Relaxed structures from a DFT study of an O vacancy near the interface of amorphous HfO2 on amorphous In2O3

They can include metastable forms and reference structures, such as a clean host or a free molecule. Learned potentials proposed many of the starting structures, and made any amorphous part.

A periodic cell (Hf40In52O157, charge +2), relaxed in HSE06:
249
Lattice="11 0 0 0 11 0 0 0 26.2338" pbc="T T T"
O 10.904 9.538 0.027
Hf 7.733 8.182 0.224
Hf 5.528 5.593 0.293
O 9.534 7.21 0.301
O 5.826 9.525 0.289
O 0.013 4.57 0.399
In 9.873 0.28 0.622
O 1.091 0.898 0.582
In 1.786 5.717 0.59
O 3.839 6.536 0.564
O 7.78 0.874 0.734
O 2.735 3.719 1.007
O 2.763 9.725 1.121
In 5.763 0.426 1.383
In 4.305 8.38 1.399
In 0.783 2.947 1.456
O 3.813 1.331 1.606
O 6.494 7.228 1.62
O 8.688 9.361 1.689
O 9.959 1.979 1.935
In 10.727 8.349 1.875
In 8.019 2.9 2.016
O 5.592 4.727 2.086
O 1.472 7.23 2.116
In 2.137 0.203 2.433
O 6.167 2.127 2.571
In 4.227 3.203 2.609
O 1 4.731 2.908
O 8.328 4.729 3.129
O 0.25 10.187 3.064
In 7.524 9.306 3.344
O 5.696 10.312 3.254
O 1.408 1.967 3.352
In 6.608 6.01 3.388
O 4.242 7.705 3.395
In 10.235 5.399 3.688
In 2.442 6.524 3.779
O 10.118 7.513 3.799
In 10.338 1.443 3.969
O 8.311 2.027 4.068
O 3.458 4.654 4.172
In 6.418 1.079 4.503
O 4.411 2.263 4.501
O 7.209 7.664 4.455
O 2.684 10.568 4.557
In 1.58 3.66 4.687
O 10.46 3.424 4.837
In 4.333 9.18 4.893
O 7.984 10.499 4.946
In 0.782 9.475 4.951
O 2.299 8.038 5.343
In 8.305 3.672 5.409
O 6.445 5.198 5.373
O 1.193 5.594 5.598
In 8.941 7.543 5.623
O 10.779 0.41 5.725
O 9.255 5.53 5.731
In 3.328 1.112 5.816
In 4.852 3.927 5.75
O 5.144 0.04 6.045
O 6.697 2.559 6.135
O 1.782 2.382 6.422
O 10.418 8.826 6.476
O 4.822 8.289 6.706
In 9.04 10.494 6.674
In 2.537 6.662 6.98
In 10.713 4.971 7.104
O 4.213 5.419 7.131
In 6.007 6.545 7.057
O 4.233 2.527 7.3
O 7.695 7.88 7.258
O 9.604 3.105 7.435
In 0.15 1.658 7.512
In 5.957 1.401 7.687
O 7.446 10.873 8.018
O 1.581 4.898 8.13
In 5.826 9.389 8.232
O 10.28 10.945 8.38
O 10.184 6.527 8.454
In 2.927 3.454 8.556
O 7.345 5.067 8.608
O 1.736 7.601 8.603
In 0.124 8.842 8.631
O 4.462 0.048 8.864
In 8.231 7.019 9.135
O 5.929 7.458 9.105
O 1.504 1.944 9.268
In 8.643 3.421 9.347
O 6.534 2.331 9.496
In 0.815 5.894 9.808
O 9.402 8.81 9.76
In 2.597 0.249 9.871
O 10.494 4.192 9.869
In 8.601 10.76 9.997
In 5.988 4.448 10.09
O 4.001 4.101 10.151
O 1.316 9.783 10.333
O 6.498 9.9 10.34
O 9.267 1.72 10.593
In 5.581 0.777 10.709
In 0.292 2.805 11.131
In 5.608 7.856 11.14
O 7.854 7.2 11.212
O 7.768 4.14 11.28
O 3.491 7.331 11.275
O 3.672 1.013 11.421
O 0.366 7.084 11.438
O 1.622 4.704 11.52
O 5.688 5.783 11.694
In 9.59 8.185 11.87
In 1.903 8.491 11.888
In 3.627 5.328 11.971
O 8.84 10.173 12.096
O 6.718 1.013 12.366
In 8.207 2.478 12.422
O 1.056 1.656 12.72
In 7.634 5.73 12.727
O 10.17 3.633 12.838
In 0.181 5.458 13.001
In 3.079 2.158 13.056
O 4.409 3.66 13.122
O 5.721 8.693 13.052
O 0.123 8.967 13.285
In 7.065 10.198 13.341
O 9.442 6.694 13.423
O 3.042 9.071 13.512
In 10.147 10.736 13.664
O 9.235 1.542 14.005
O 7.151 3.349 14.147
O 3.937 6.062 14.138
O 1.497 4.01 14.246
O 6.694 5.895 14.548
O 3.649 0.971 14.63
Hf 0.112 2.616 14.556
Hf 4.436 8.068 14.67
O 8.772 9.33 14.693
Hf 5.382 4.254 14.818
O 0.765 6.444 14.768
In 2.208 10.431 14.791
O 0.477 0.535 15.104
O 6.888 0.315 15.165
Hf 10.43 7.939 15.203
Hf 2.417 5.483 15.525
Hf 7.934 2.176 15.645
O 6.156 8.373 15.634
O 9.659 3.572 15.656
O 1.152 8.873 15.73
O 3.571 3.827 15.91
O 3.819 9.735 16.075
Hf 4.907 0.601 16.234
O 9.161 6.474 16.247
O 5.889 2.573 16.272
O 3.317 7.194 16.289
Hf 7.094 6.808 16.416
O 9.165 0.767 16.588
O 0.927 2.44 16.559
Hf 8.071 10.025 16.56
O 5.676 5.322 16.699
O 9.949 9.14 16.947
Hf 9.364 4.709 17.289
Hf 0.108 0.827 17.431
O 1.773 5.047 17.384
Hf 2.299 8.567 17.36
O 8.019 3.202 17.487
O 6.256 10.729 17.502
O 3.632 1.139 17.642
Hf 2.575 3.119 17.657
O 7.584 8.351 17.706
O 1.434 10.397 17.941
Hf 6.233 3.978 18.022
O 0.729 7.463 18.102
O 7.628 5.598 18.244
O 4.4 3.418 18.564
O 10.615 4.46 18.763
O 8.518 10.291 18.829
O 1.489 1.692 18.947
Hf 10.079 8.601 18.932
O 10.069 1.578 19.034
Hf 6.57 9.653 19.144
O 3.173 9.047 19.194
Hf 1.232 5.824 19.345
Hf 2.917 0.15 19.41
O 5.807 7.848 19.455
O 2.135 3.895 19.642
O 3.158 6.265 19.601
O 9.02 7.239 19.889
O 4.962 10.719 19.925
Hf 0.235 2.95 20.139
O 6.121 4.476 20.087
Hf 7.131 6.405 20.227
O 10.542 9.964 20.313
Hf 8.951 0.584 20.432
Hf 4.094 3.676 20.534
Hf 4.015 7.674 20.541
O 7.22 1.804 20.607
O 0.446 7.493 20.577
O 3.671 1.704 20.795
O 7.202 10.251 21.06
O 0.293 4.942 21.161
O 1.958 10.748 21.241
O 9.607 2.471 21.34
O 8.43 5.146 21.291
Hf 5.64 0.78 21.531
O 5.465 6.643 21.55
Hf 7.449 3.497 21.846
Hf 9.896 6.551 21.844
Hf 0.868 9.109 21.778
O 1.113 2.487 21.99
O 3.214 4.729 21.993
O 7.808 7.587 22.014
O 5.382 2.861 22.145
O 2.769 8.069 22.07
O 9.324 0.131 22.384
O 10.017 8.529 22.651
O 4.282 10.95 22.745
Hf 2.51 1.095 22.821
Hf 8.05 9.568 22.897
Hf 1.336 4.476 23
O 6.472 4.788 23.218
O 0.682 6.495 23.158
Hf 10.263 1.785 23.274
Hf 6.484 6.815 23.392
O 6.805 0.319 23.53
O 8.238 2.776 23.508
Hf 4.45 4.409 23.631
O 6.171 8.845 23.656
O 0.856 0.598 23.817
O 3.023 2.839 23.831
O 9.269 6.277 23.919
O 1.154 9.04 23.856
O 10.783 3.659 23.979
Hf 2.623 7.323 24.044
O 4.583 6.438 24.058
O 2.501 5.244 24.496
Hf 5.049 10.332 24.547
Hf 10.474 7.887 24.698
O 8.601 9.029 24.807
O 3.177 0.47 24.878
O 3.519 8.951 24.929
O 9.41 1.131 25.014
Hf 7.482 1.766 25.1
In 9.454 4.712 25.296
O 6.918 6.595 25.424
O 4.983 3.93 25.54
Hf 1.794 10.152 25.544
O 5.522 1.165 25.583
O 1.256 7.345 25.613
In 3.571 2.274 25.883
O 7.934 3.574 26.187

A periodic cell (Hf40In52O157, charge +1, net moment 1 μB), relaxed in HSE06:
249
Lattice="11 0 0 0 11 0 0 0 26.2338" pbc="T T T"
O 10.899 9.526 0.024
Hf 7.727 8.174 0.227
Hf 5.512 5.591 0.302
O 9.527 7.199 0.295
O 5.821 9.515 0.269
O 0.012 4.569 0.397
In 9.867 0.271 0.62
O 1.084 0.885 0.574
In 1.776 5.728 0.633
O 3.831 6.545 0.562
O 7.771 0.867 0.725
O 2.731 3.719 0.999
O 2.774 9.723 1.108
In 5.759 0.417 1.376
In 0.781 2.94 1.446
In 4.312 8.378 1.433
O 3.808 1.33 1.594
O 6.479 7.231 1.623
O 8.681 9.359 1.68
O 9.946 1.981 1.916
In 10.719 8.355 1.894
In 8.005 2.904 2.02
O 5.579 4.722 2.087
O 1.478 7.255 2.134
In 2.138 0.195 2.433
O 6.155 2.12 2.567
In 4.218 3.187 2.623
O 1.004 4.75 2.894
O 8.309 4.744 3.085
O 0.241 10.189 3.071
O 5.698 10.291 3.218
O 1.396 1.972 3.328
In 7.523 9.29 3.346
In 6.589 6.003 3.403
O 4.242 7.682 3.418
In 10.211 5.387 3.663
In 2.422 6.524 3.811
O 10.068 7.491 3.77
In 10.326 1.447 3.954
O 8.3 2.038 4.064
O 3.468 4.637 4.164
In 6.404 1.061 4.498
O 4.397 2.221 4.516
O 7.19 7.657 4.467
O 2.695 10.571 4.518
In 1.582 3.661 4.675
O 10.454 3.437 4.798
In 4.322 9.156 4.925
O 7.983 10.505 4.93
In 0.803 9.529 4.984
In 8.313 3.653 5.445
O 6.442 5.162 5.38
O 2.3 8.06 5.361
O 1.228 5.609 5.591
In 8.936 7.543 5.628
O 10.778 0.436 5.719
O 9.255 5.527 5.723
In 4.842 3.888 5.755
In 3.311 1.073 5.867
O 5.146 10.982 6.028
O 6.699 2.525 6.141
O 1.793 2.428 6.414
O 10.403 8.841 6.465
O 4.786 8.207 6.732
In 9.043 10.514 6.663
In 2.58 6.694 7.004
In 10.736 4.987 7.088
In 6.017 6.481 7.095
O 4.207 5.362 7.164
O 4.241 2.492 7.323
O 7.672 7.87 7.264
O 9.617 3.116 7.421
In 0.186 1.666 7.522
In 5.971 1.371 7.696
O 7.455 10.843 8.025
O 1.585 4.928 8.136
In 5.849 9.339 8.22
O 10.182 6.529 8.434
O 10.273 10.964 8.381
In 2.949 3.495 8.544
O 7.341 5.069 8.6
O 1.742 7.612 8.625
In 0.164 8.905 8.627
O 4.536 0.011 8.843
In 8.25 7.023 9.139
O 5.941 7.431 9.133
O 1.506 2.002 9.297
In 8.656 3.419 9.335
O 6.558 2.328 9.5
In 2.61 0.246 9.74
In 0.798 5.918 9.805
O 9.434 8.805 9.763
O 10.482 4.22 9.887
In 8.625 10.757 9.987
In 6.006 4.447 10.106
O 4.019 4.105 10.167
O 1.321 9.815 10.354
O 6.527 9.867 10.379
O 9.281 1.724 10.598
In 5.599 0.745 10.69
In 0.319 2.819 11.119
O 7.876 7.195 11.224
In 5.639 7.856 11.168
O 7.785 4.152 11.278
O 3.524 7.34 11.296
O 3.671 0.952 11.361
O 1.629 4.719 11.524
O 0.391 7.101 11.457
O 5.705 5.776 11.731
In 9.61 8.195 11.868
In 1.935 8.517 11.874
In 3.633 5.331 11.968
O 8.853 10.185 12.095
O 6.702 1.032 12.371
In 8.216 2.481 12.403
O 1.077 1.688 12.744
In 7.658 5.726 12.745
O 10.18 3.642 12.835
In 3.127 2.098 12.987
In 0.195 5.471 13.004
O 4.381 3.659 13.136
O 5.745 8.684 13.102
O 0.126 8.984 13.305
In 7.072 10.216 13.325
O 9.458 6.71 13.437
O 3.049 9.056 13.535
In 10.147 10.753 13.664
O 9.23 1.557 14
O 7.144 3.383 14.128
O 3.972 6.062 14.175
O 1.465 4.061 14.282
Hf 0.124 2.632 14.547
O 3.656 0.965 14.616
O 6.729 5.919 14.579
Hf 4.452 8.081 14.705
O 8.755 9.345 14.692
Hf 5.369 4.286 14.814
O 0.784 6.486 14.763
In 2.208 10.43 14.797
O 0.475 0.538 15.109
O 6.877 0.336 15.161
Hf 10.444 7.962 15.189
Hf 2.415 5.501 15.535
Hf 7.928 2.206 15.626
O 9.654 3.591 15.646
O 6.161 8.387 15.723
O 1.163 8.877 15.74
O 3.566 3.843 15.922
O 3.827 9.747 16.077
Hf 4.902 0.609 16.226
O 5.886 2.594 16.265
O 9.192 6.5 16.271
O 3.315 7.21 16.313
Hf 7.114 6.814 16.437
Hf 8.065 10.057 16.548
O 9.144 0.8 16.577
O 0.914 2.439 16.565
O 5.672 5.341 16.705
O 9.987 9.259 16.924
Hf 9.373 4.713 17.284
Hf 0.098 0.808 17.415
O 1.75 5.059 17.385
Hf 2.273 8.561 17.383
O 8.015 3.217 17.478
O 6.237 10.705 17.491
O 3.642 1.159 17.641
Hf 2.563 3.129 17.654
O 7.718 8.355 17.743
O 1.475 10.422 17.916
Hf 6.225 3.985 18.013
O 0.678 7.483 18.114
O 7.628 5.602 18.244
O 4.391 3.431 18.563
O 10.606 4.454 18.771
O 8.486 10.342 18.817
O 1.489 1.695 18.945
Hf 9.973 8.603 18.872
O 10.074 1.567 19.032
Hf 6.561 9.657 19.144
O 3.167 9.056 19.202
Hf 2.914 0.157 19.401
Hf 1.209 5.831 19.358
O 5.812 7.838 19.416
O 2.129 3.902 19.642
O 3.133 6.292 19.582
O 9.018 7.208 19.903
O 4.963 10.718 19.926
Hf 0.235 2.942 20.136
O 6.118 4.469 20.087
Hf 7.126 6.396 20.231
O 10.508 9.923 20.273
Hf 8.948 0.587 20.429
Hf 4.09 3.661 20.534
Hf 4.01 7.678 20.533
O 7.215 1.795 20.606
O 0.454 7.455 20.609
O 3.663 1.697 20.797
O 7.2 10.238 21.057
O 0.284 4.924 21.169
O 1.932 10.746 21.228
O 9.603 2.463 21.336
O 8.423 5.132 21.293
Hf 5.641 0.769 21.544
O 5.463 6.657 21.538
Hf 7.441 3.489 21.844
Hf 9.892 6.536 21.846
Hf 0.849 9.096 21.757
O 1.107 2.477 21.989
O 3.212 4.724 21.982
O 7.802 7.579 22.014
O 5.378 2.848 22.146
O 2.762 8.061 22.062
O 9.331 0.116 22.375
O 10.011 8.518 22.648
O 4.269 10.934 22.737
Hf 2.501 1.082 22.818
Hf 8.049 9.558 22.893
Hf 1.331 4.462 23.005
O 6.458 4.787 23.203
O 0.668 6.473 23.176
Hf 10.257 1.776 23.273
Hf 6.48 6.811 23.396
O 6.795 0.314 23.511
O 8.232 2.766 23.502
Hf 4.438 4.408 23.631
O 6.166 8.841 23.645
O 0.848 0.591 23.817
O 3.015 2.832 23.823
O 1.143 9.028 23.847
O 9.251 6.269 23.919
O 10.776 3.647 23.983
O 4.577 6.439 24.044
Hf 2.613 7.315 24.039
O 2.509 5.235 24.482
Hf 5.04 10.319 24.547
Hf 10.47 7.877 24.701
O 8.591 9.018 24.803
O 3.17 0.465 24.872
O 3.509 8.947 24.91
O 9.399 1.114 25.005
Hf 7.475 1.764 25.101
In 9.451 4.714 25.302
O 6.904 6.586 25.426
O 4.981 3.929 25.535
Hf 1.79 10.142 25.542
O 5.517 1.159 25.572
O 1.255 7.333 25.616
In 3.567 2.271 25.88
O 7.931 3.564 26.177

A periodic cell (Hf80In104O315, charge +2), relaxed in HSE06:
499
Lattice="11 11 0 -11 11 0 0 0 26.2338" pbc="T T T"
O -0.117 9.513 0.013
O -0.113 20.498 0.034
Hf -3.276 8.144 0.231
Hf 7.728 8.12 0.236
Hf -5.457 5.55 0.311
O -1.47 7.183 0.306
O -5.186 9.494 0.289
O 5.783 9.45 0.306
O -1.475 18.161 0.284
O 0.011 4.55 0.416
O 0.004 15.546 0.392
Hf -5.416 16.507 0.359
O 3.888 6.463 0.536
O 3.846 17.485 0.541
In 1.812 5.678 0.573
In -1.148 11.249 0.647
In 9.844 11.241 0.613
O -9.937 11.853 0.582
O 1.059 11.877 0.576
In 1.783 16.693 0.564
O 7.756 11.811 0.7
O -3.25 11.876 0.766
O 2.725 3.678 1.008
O 2.723 14.688 1
O -8.247 9.698 1.117
O 2.734 9.716 1.093
In 0.774 2.906 1.435
In -6.72 8.332 1.384
In 4.214 8.32 1.379
In -5.265 11.377 1.407
In 5.751 11.359 1.382
In 0.767 13.92 1.446
O 6.566 7.106 1.636
O -4.523 7.183 1.608
O -7.207 12.294 1.617
O 3.799 12.296 1.6
O -2.326 9.342 1.685
O 8.659 9.324 1.693
O -1.087 1.963 1.903
In -0.248 8.305 1.856
O -1.066 12.964 1.947
In -0.284 19.341 1.919
In 7.987 13.915 2.021
O 1.547 7.242 2.072
In -3.036 13.83 2.05
O -5.429 15.632 2.142
O 5.601 15.668 2.095
O 1.448 18.185 2.096
In 2.117 11.176 2.426
In -8.882 11.166 2.457
O 6.162 13.069 2.546
In 4.225 14.148 2.613
O -4.877 13.045 2.656
In -6.8 14.094 2.711
O 1.042 4.771 2.925
O 0.958 15.694 2.906
O -2.646 4.793 2.961
O 0.228 10.16 3.031
O 0.242 21.156 3.104
O -2.736 15.646 3.153
O 1.366 1.964 3.309
O -5.328 10.244 3.264
O 5.671 10.264 3.263
O 1.392 12.944 3.337
In -4.378 5.955 3.393
O -6.799 7.629 3.365
O 4.248 7.617 3.376
In 7.491 9.23 3.351
In -3.48 9.283 3.35
In -4.456 16.955 3.451
In -0.834 16.354 3.634
In -0.785 5.358 3.67
O -1.007 18.438 3.735
In 2.406 6.446 3.779
O -0.808 7.497 3.81
In 2.381 17.489 3.786
In -0.709 1.452 3.93
In -0.674 12.441 3.981
O -2.714 12.963 4.107
O 8.27 13.084 4.083
O 3.489 4.553 4.191
O 3.465 15.579 4.151
O -3.742 7.606 4.412
O 7.155 7.619 4.501
O 2.663 10.531 4.521
O -8.299 10.589 4.52
In 6.411 12.039 4.506
O 4.445 13.174 4.51
In -4.648 11.984 4.582
In 1.578 3.622 4.691
O -6.653 13.071 4.653
In 1.575 14.634 4.669
O -0.556 3.433 4.764
In -6.755 9.106 4.85
In 4.295 9.1 4.886
In 0.753 9.421 4.912
O 7.95 10.503 4.907
O -0.549 14.409 4.872
O -3.069 10.436 4.996
In 0.824 20.627 5.078
O 2.289 8.017 5.298
O 2.246 19.054 5.304
O -4.543 5.115 5.384
In -2.746 14.64 5.405
O -4.598 16.08 5.414
In -2.637 3.588 5.571
O 1.249 5.587 5.612
In -2.042 7.514 5.62
O 1.266 16.588 5.569
In -2.054 18.531 5.64
O -0.299 0.479 5.697
O -1.733 5.5 5.732
O -0.225 11.396 5.716
In 4.848 14.857 5.745
O -1.773 16.506 5.675
In 3.312 12.044 5.818
In -6.198 14.78 5.816
O 5.082 10.907 6.098
In -7.77 11.918 6.123
O -5.849 10.787 6.154
O -4.308 13.459 6.188
O 6.699 13.471 6.188
O 1.782 13.349 6.379
O 1.827 2.556 6.461
O -0.595 8.824 6.467
O -0.634 19.889 6.464
O -6.311 8.017 6.614
O 4.702 8.124 6.714
In -1.936 10.498 6.682
In 8.981 10.538 6.658
In 2.61 6.705 6.992
In -0.271 15.946 7.003
In 2.607 17.728 6.972
In -0.231 4.982 7.112
In -4.978 6.403 7.129
In 6.008 6.431 7.13
O 4.195 5.295 7.195
O 7.637 7.846 7.235
O -3.362 7.874 7.192
O 4.186 16.292 7.192
O 4.202 13.46 7.302
O -1.349 3.12 7.429
In 0.334 1.546 7.534
In 0.172 12.677 7.512
O -6.761 13.398 7.45
O -1.388 14.102 7.465
O -9.099 10.891 7.554
In 5.917 12.361 7.747
In -4.972 12.387 7.816
In -5.209 9.361 7.88
O 7.352 10.799 8.007
O -3.509 10.813 8.07
O 1.547 15.905 8.11
O 1.601 5.009 8.174
In 5.724 9.361 8.18
O -0.821 6.572 8.42
O -0.668 10.963 8.379
O 10.107 11.06 8.385
O -0.904 17.398 8.359
In 2.976 14.551 8.527
O 1.656 18.62 8.55
In 2.942 3.546 8.56
O -3.698 5.128 8.588
O 1.772 7.688 8.586
In 0.16 8.899 8.636
O -3.708 16.102 8.617
In 0.331 20.201 8.58
O -6.262 10.949 8.923
O 4.438 11.035 8.94
In -2.763 7.104 9.11
O 5.9 7.502 9.121
O -5.039 7.638 9.084
In -2.725 18.085 9.103
In -2.312 3.421 9.338
O 1.514 13.016 9.271
O 1.513 2.1 9.37
In -2.334 14.49 9.359
In -8.323 11.268 9.535
O 6.533 13.336 9.519
O -4.387 13.357 9.579
O -1.57 8.845 9.745
In 0.73 16.98 9.712
O -1.464 19.827 9.701
In 0.789 5.96 9.82
O -0.529 4.275 9.906
In 2.578 11.334 9.944
In -2.375 10.789 10.01
In 8.582 10.754 9.985
O -0.532 15.274 9.974
O 4.033 15.152 10.145
In 6.023 15.442 10.128
O 4.019 4.151 10.185
In -4.993 15.459 10.151
O 1.319 9.844 10.406
O -9.612 9.896 10.358
O 6.498 9.937 10.42
O -1.731 1.743 10.599
O -1.695 12.759 10.607
O -4.317 9.944 10.76
In -5.369 11.741 10.781
In 5.555 11.807 10.778
In 0.357 2.847 11.103
In -5.332 7.961 11.149
In 0.32 13.838 11.117
O -3.099 7.235 11.194
In 5.636 7.903 11.158
O -3.11 18.255 11.182
O 3.56 18.391 11.249
O -3.205 4.172 11.271
O 3.523 7.371 11.296
O -7.337 11.984 11.253
O -3.193 15.212 11.306
O 0.39 7.153 11.443
O 0.437 18.106 11.421
O 1.624 4.771 11.535
O 3.642 12.146 11.483
O 1.666 15.7 11.521
O 5.708 5.826 11.739
O -5.272 5.851 11.676
In -1.341 19.222 11.803
In 1.97 19.561 11.828
In -1.38 8.23 11.873
In 1.944 8.521 11.925
In 3.663 16.386 11.942
In 3.63 5.362 11.982
O 8.878 10.192 12.075
O -2.003 10.254 12.087
O 6.744 12.056 12.395
In -2.765 13.542 12.431
In 8.258 13.507 12.409
O -4.29 12.13 12.463
In -3.344 5.78 12.712
O 0.948 12.537 12.681
In -3.351 16.809 12.741
O 1.109 1.73 12.755
O -0.806 3.645 12.824
In -7.828 13.064 12.929
O -0.777 14.657 12.873
In 0.209 16.483 12.919
In 0.185 5.489 13.014
O 5.77 8.691 13.105
O -6.623 14.667 13.13
O 4.458 14.707 13.108
O -5.208 8.674 13.155
In -3.838 10.229 13.247
In 3.006 13.291 13.153
O 0.167 9.036 13.3
In 7.1 10.223 13.313
In -0.54 10.973 13.34
O 0.149 19.978 13.276
O -1.535 6.733 13.411
O -1.522 17.741 13.393
O -7.932 9.059 13.512
O 3.089 9.092 13.553
In 10.161 10.74 13.665
O -1.751 12.557 14.003
O 9.262 12.552 14.003
O 7.183 14.384 14.14
O 3.968 17.077 14.145
O 3.965 6.082 14.169
O -3.84 14.448 14.153
O 1.625 14.845 14.2
O 1.438 4.112 14.3
Hf 0.153 2.632 14.532
O -4.249 5.933 14.558
O -7.33 11.945 14.579
O 3.644 12.027 14.65
Hf 0.087 13.639 14.614
O -4.302 16.979 14.567
O 0.801 6.561 14.722
Hf -6.527 8.079 14.689
Hf 4.487 8.104 14.718
O -2.277 9.279 14.694
O 8.774 9.337 14.669
O 0.758 17.345 14.745
In -8.79 10.409 14.78
In 2.254 10.454 14.848
Hf -5.641 15.311 14.805
Hf 5.42 15.285 14.804
O 0.494 0.521 15.107
O -4.114 11.343 15.146
O 0.499 11.561 15.107
Hf -0.555 8.055 15.159
O 6.897 11.333 15.16
Hf -0.558 18.92 15.152
Hf 2.398 5.54 15.526
Hf 2.448 16.474 15.52
O -1.324 3.587 15.643
Hf -3.092 13.201 15.609
Hf 7.961 13.2 15.633
O 6.211 8.423 15.732
O 1.193 8.899 15.748
O -1.343 14.619 15.656
O 1.166 19.808 15.696
O -4.882 8.361 15.801
O 3.56 3.876 15.918
O 3.605 14.838 15.921
O -7.195 9.733 16.069
O 3.888 9.764 16.069
Hf -6.095 11.601 16.199
Hf 4.932 11.626 16.228
O -1.76 6.526 16.266
O 3.334 7.232 16.319
O -5.129 13.591 16.252
O 5.919 13.597 16.268
O -1.819 17.484 16.253
O 3.307 18.172 16.303
Hf -3.85 6.824 16.421
Hf -3.882 17.816 16.441
Hf 8.069 10.034 16.536
Hf -2.915 10.082 16.493
O 0.932 2.438 16.55
O -1.865 11.839 16.582
O 9.163 11.776 16.575
O 0.884 13.442 16.604
O -5.29 5.344 16.687
O -5.32 16.343 16.701
O -0.957 9.389 16.921
O -1.02 20.2 16.892
Hf -1.599 4.727 17.267
Hf -1.637 15.712 17.303
Hf 0.112 0.814 17.405
O 1.729 5.076 17.375
Hf 2.257 8.544 17.406
Hf 0.081 11.768 17.415
O 1.763 16.04 17.368
Hf 2.274 19.542 17.358
O -2.958 3.227 17.476
O -4.766 10.689 17.463
O 6.262 10.716 17.499
O -2.994 14.214 17.47
Hf 2.566 3.146 17.636
O -7.359 12.153 17.617
O -3.187 8.372 17.73
O 3.669 12.169 17.652
Hf 2.571 14.112 17.659
O 7.729 8.342 17.759
O -9.535 10.406 17.888
O 1.527 10.434 17.893
Hf -4.781 14.977 18.004
Hf 6.245 14.99 18.002
O 0.651 7.5 18.127
O 0.683 18.465 18.111
O -3.352 5.612 18.232
O -3.373 16.596 18.247
O -6.612 14.421 18.559
O 4.402 14.451 18.558
O -0.393 4.446 18.773
Hf -1.09 8.615 18.827
O 8.503 10.328 18.811
O -2.529 10.37 18.824
O -0.39 15.448 18.776
O 1.497 1.691 18.933
Hf -1.033 19.588 18.855
O -0.917 1.554 19.032
O -0.918 12.549 19.046
O 1.497 12.681 18.954
Hf -4.434 9.665 19.12
Hf 6.571 9.653 19.143
O -7.826 9.051 19.172
O 3.169 9.055 19.209
Hf 1.195 5.829 19.365
O -5.162 7.834 19.384
O 5.812 7.836 19.408
Hf -8.084 11.153 19.376
Hf 2.926 11.156 19.396
Hf 1.216 16.82 19.353
O 2.128 3.903 19.633
O 3.121 6.298 19.563
O 2.135 14.891 19.638
O 3.141 17.283 19.578
O -1.973 7.2 19.909
O -6.036 10.712 19.914
O 4.972 10.711 19.93
O -1.975 18.195 19.906
Hf 0.239 2.931 20.132
Hf 0.24 13.927 20.138
O -4.882 15.453 20.082
O 6.138 15.46 20.083
Hf -3.862 6.389 20.222
Hf -3.873 17.387 20.226
O -0.505 9.896 20.252
O -0.486 20.904 20.264
Hf -2.055 11.583 20.441
Hf 8.958 11.571 20.427
Hf -6.979 7.683 20.506
Hf 4.009 7.673 20.523
Hf -6.912 14.651 20.531
Hf 4.1 14.658 20.529
O 0.473 7.419 20.637
O -3.787 12.787 20.62
O 7.221 12.78 20.61
O 0.462 18.435 20.608
O -7.331 12.685 20.786
O 3.67 12.694 20.798
O -3.812 10.228 21.063
O 7.209 10.224 21.056
O 0.28 4.899 21.175
O -9.063 10.737 21.215
O 1.924 10.743 21.224
O 0.287 15.906 21.172
O -1.393 2.447 21.336
O -2.571 5.122 21.294
O -2.58 16.119 21.291
O -1.397 13.453 21.351
O 5.464 6.638 21.512
O -5.533 6.659 21.513
Hf -5.367 11.76 21.537
Hf 5.646 11.76 21.546
Hf 0.839 9.085 21.736
Hf 0.85 20.085 21.742
Hf -1.103 6.52 21.845
Hf 7.445 14.478 21.84
Hf -1.104 17.519 21.842
Hf -3.565 14.482 21.853
O 1.109 2.461 21.987
O 3.202 4.705 21.983
O -3.199 7.566 22.021
O 2.762 8.068 22.05
O 1.104 13.463 21.995
O 3.21 15.707 21.984
O -3.205 18.564 22.019
O 2.773 19.063 22.04
O -5.629 13.838 22.148
O 5.383 13.839 22.146
O -1.667 11.1 22.386
O 9.336 11.095 22.374
O -0.993 8.502 22.646
O -0.989 19.499 22.644
O -6.73 10.929 22.744
O 4.268 10.925 22.741
Hf -8.505 12.066 22.818
Hf 2.496 12.069 22.812
Hf -2.957 9.543 22.893
Hf 8.052 9.538 22.895
Hf 1.329 4.438 23.007
Hf 1.329 15.444 23.005
O -4.547 4.781 23.196
O 0.678 6.453 23.176
O -4.552 15.78 23.203
O 0.684 17.463 23.165
Hf -0.749 1.76 23.272
Hf -0.753 12.764 23.288
Hf -4.54 6.805 23.382
Hf 6.445 6.807 23.383
O -4.206 11.308 23.535
O 6.793 11.302 23.513
O -2.778 13.764 23.524
O 8.228 13.751 23.502
O -4.845 8.834 23.646
O 6.156 8.835 23.643
Hf -6.569 15.396 23.634
Hf 4.439 15.39 23.628
O 1.133 9.019 23.832
O -10.155 11.58 23.821
O 0.843 11.583 23.83
O -7.989 13.815 23.826
O 3.014 13.817 23.823
O 1.146 20.024 23.835
O -1.729 6.245 23.93
O -1.727 17.245 23.917
O -0.221 3.625 23.994
O 4.533 6.44 23.962
Hf 2.598 7.303 24.013
O -0.227 14.633 23.989
O 4.557 17.427 24.005
Hf 2.61 18.307 24.013
O 2.498 5.215 24.503
Hf 5.025 10.298 24.546
O 2.498 16.221 24.495
Hf -5.967 10.31 24.552
Hf -0.533 7.858 24.693
Hf -0.531 18.858 24.696
O -2.42 8.99 24.803
O 8.585 8.988 24.805
O -7.49 8.927 24.92
O 3.491 8.928 24.916
O -7.837 11.447 24.885
O 3.16 11.45 24.868
O -1.618 12.106 25.032
O 9.393 12.1 25.003
Hf 7.464 12.735 25.097
Hf -3.54 12.753 25.114
In -1.549 4.685 25.31
In -1.567 15.697 25.309
O -4.103 6.57 25.411
O -4.124 17.565 25.407
Hf -9.223 10.12 25.547
Hf 1.762 10.139 25.516
O -6.009 14.9 25.529
O 4.984 14.901 25.531
O 1.25 7.32 25.609
O -5.49 12.135 25.603
O 5.505 12.119 25.581
O 1.263 18.336 25.6
In 3.567 13.248 25.879
In -7.431 13.253 25.892
O -3.089 3.546 26.172
O -3.109 14.572 26.211
